Relaxed structures: Zn0.5Cd0.5Se/Zn0.25Cd0.3125Mg0.4375S0.75Se0.25 on Zn0.25Cd0.3125Mg0.4375S0.75Se0.25(001)

Each layer is strained to the substrate's lattice, and an alloy is one quasirandom cell.

Bulk Zn0.5Cd0.5Se, strained in its (001) plane (8 Cd, 16 Se and 8 Zn atoms), relaxed in r2SCAN+rVV10:
32
Lattice="8.0808 0 0 0 8.0808 0 0 0 12.1833" pbc="T T T"
Zn 0.038 0.034 0.839
Cd 3.987 0.043 0.836
Cd 0.043 3.984 0.82
Cd 3.986 3.986 0.826
Se 6.168 0.126 2.293
Se 1.9 0.002 2.431
Se 6.057 3.931 2.424
Se 2.015 4.041 2.557
Zn 1.985 1.987 3.879
Zn 6.099 1.988 3.872
Zn 1.985 6.097 3.88
Cd 6.107 6.11 3.871
Se 4.042 1.903 5.206
Se 0.001 2.019 5.329
Se 3.932 6.167 5.331
Se 0.12 6.058 5.453
Zn 0.034 0.035 6.778
Zn 4.002 0.035 6.776
Zn 0.032 4.002 6.787
Cd 3.99 3.993 6.795
Se 6.06 0.006 8.101
Se 2.018 0.122 8.229
Se 6.171 4.045 8.238
Se 1.891 3.933 8.37
Zn 1.986 1.982 9.825
Cd 6.118 1.976 9.839
Cd 1.976 6.115 9.824
Cd 6.116 6.116 9.834
Se 3.932 2.013 11.279
Se 0.13 1.89 11.423
Se 4.043 6.058 11.421
Se 0.007 6.171 11.565

Bulk Zn0.25Cd0.3125Mg0.4375S0.75Se0.25, strained in its (001) plane (5 Cd, 7 Mg, 12 S, 4 Se and 4 Zn atoms), relaxed in r2SCAN+rVV10:
32
Lattice="8.0808 0 0 0 8.0808 0 0 0 11.408" pbc="T T T"
Mg 0.002 4.08 0.602
Zn 4.015 4.071 0.655
Cd 0.017 8.032 0.728
Zn 4.022 8.045 0.748
Se 6.01 4.111 2.06
Se 2.056 4.175 2.118
S 2.126 7.958 2.128
S 5.953 8.006 2.074
Cd 2.015 1.966 3.534
Cd 6.081 1.967 3.555
Zn 2.052 6.149 3.608
Mg 6.022 6.125 3.613
S 0.067 6.105 4.895
S 3.971 6.147 4.983
S 0.016 1.998 5.089
Se 4.037 1.936 5.18
Mg 0.109 4.096 6.334
Mg 3.983 4.154 6.395
Mg 0.003 8.039 6.427
Zn 4.016 7.959 6.487
S 2.037 4.115 7.831
Se 6.086 4.123 7.796
S 2.067 7.988 7.791
S 5.994 7.983 7.771
Cd 2.079 1.995 9.235
Cd 5.991 1.956 9.278
Mg 2.073 6.063 9.294
Mg 6.007 6.121 9.349
S 0.013 6.039 10.583
S 0.012 2.034 10.706
S 4.024 6.087 10.785
S 4.014 1.992 10.898

A superlattice of the two layers (20 Cd, 9 Mg, 17 S, 31 Se and 19 Zn atoms), relaxed in r2SCAN:
96
Lattice="8.0808 0 0 0 8.0808 0 0 0 35.3811" pbc="T T T"
Cd 0.047 4.077 0.755
Zn 0.038 8.064 0.764
Cd 3.989 4.152 0.912
Cd 3.988 7.999 0.943
Se 6.21 0.058 2.306
Se 6.103 3.98 2.429
Se 1.853 8.052 2.439
Se 1.969 4.069 2.561
Zn 6.111 1.983 3.817
Zn 1.984 1.983 3.855
Zn 1.948 6.096 3.92
Cd 6.124 6.103 3.951
Se 4.052 1.9 5.175
Se 0 2.014 5.313
Se 3.916 6.164 5.349
Se 0.125 6.053 5.52
Zn 4.005 0.045 6.78
Zn 0.033 0.056 6.795
Zn 0.031 3.968 6.802
Cd 3.989 3.975 6.795
Se 6.061 0.012 8.112
Se 2.019 0.126 8.235
Se 6.17 4.04 8.246
Se 1.893 3.928 8.379
Zn 1.984 1.98 9.831
Cd 1.964 6.116 9.831
Cd 6.144 6.117 9.842
Cd 6.148 1.978 9.855
Se 3.943 2.005 11.254
Se 4.052 6.057 11.403
Se 0.146 1.884 11.455
Se 0.016 6.172 11.609
Cd 4 0.045 12.991
Cd 0.06 3.977 13.047
Cd 3.99 3.976 12.969
Zn 0.057 0.037 13.082
Se 6.144 0.154 14.495
Se 1.961 0.015 14.642
Se 6.031 3.891 14.595
Se 2.067 4.024 14.745
Cd 6.014 6.094 15.985
Zn 2.047 1.991 16.112
Zn 6.033 1.992 16.114
Zn 2.05 6.089 16.059
Se 0.001 2.035 17.455
Se 0.084 6.017 17.454
Se 4.032 1.972 17.588
Se 3.948 6.1 17.601
Zn 4.01 4.048 18.948
Mg 0.027 4.043 18.986
Cd 0.008 8.05 19.066
Zn 4.013 8.061 19.084
Se 5.998 4.116 20.38
S 5.942 8.02 20.413
Se 2.082 4.148 20.47
S 2.121 7.973 20.475
Cd 2.01 1.959 21.911
Cd 6.063 1.983 21.894
Zn 2.053 6.146 21.934
Mg 6.023 6.134 21.939
S 0.061 6.096 23.223
S 3.974 6.139 23.312
S 8.076 1.993 23.436
Se 4.038 1.942 23.537
Mg 0.074 4.092 24.666
Mg 3.961 4.161 24.74
Zn 4.018 7.949 24.815
Mg 0.008 8.027 24.753
Se 6.064 4.124 26.127
S 2.067 7.988 26.111
S 5.999 7.982 26.088
S 2.009 4.12 26.151
Cd 5.979 1.95 27.6
Cd 2.078 1.999 27.553
Mg 2.065 6.069 27.606
Mg 6.006 6.13 27.658
S 0.008 6.044 28.878
S 0.007 2.022 29.015
S 4.021 6.088 29.088
S 4.008 1.997 29.225
Mg 8.079 4.079 30.281
Zn 4.021 4.082 30.392
Cd 0.018 8.019 30.448
Zn 4.018 8.036 30.471
Se 6.039 4.139 31.776
Se 2.024 4.199 31.815
S 2.123 7.949 31.849
S 5.953 8 31.792
Cd 1.985 1.989 33.207
Cd 6.111 1.977 33.247
Zn 2.046 6.145 33.345
Mg 6.053 6.144 33.353
S 3.981 6.085 34.658
S 0.076 6.197 34.686
S 0.027 1.901 34.813
Se 4.028 2.027 34.802
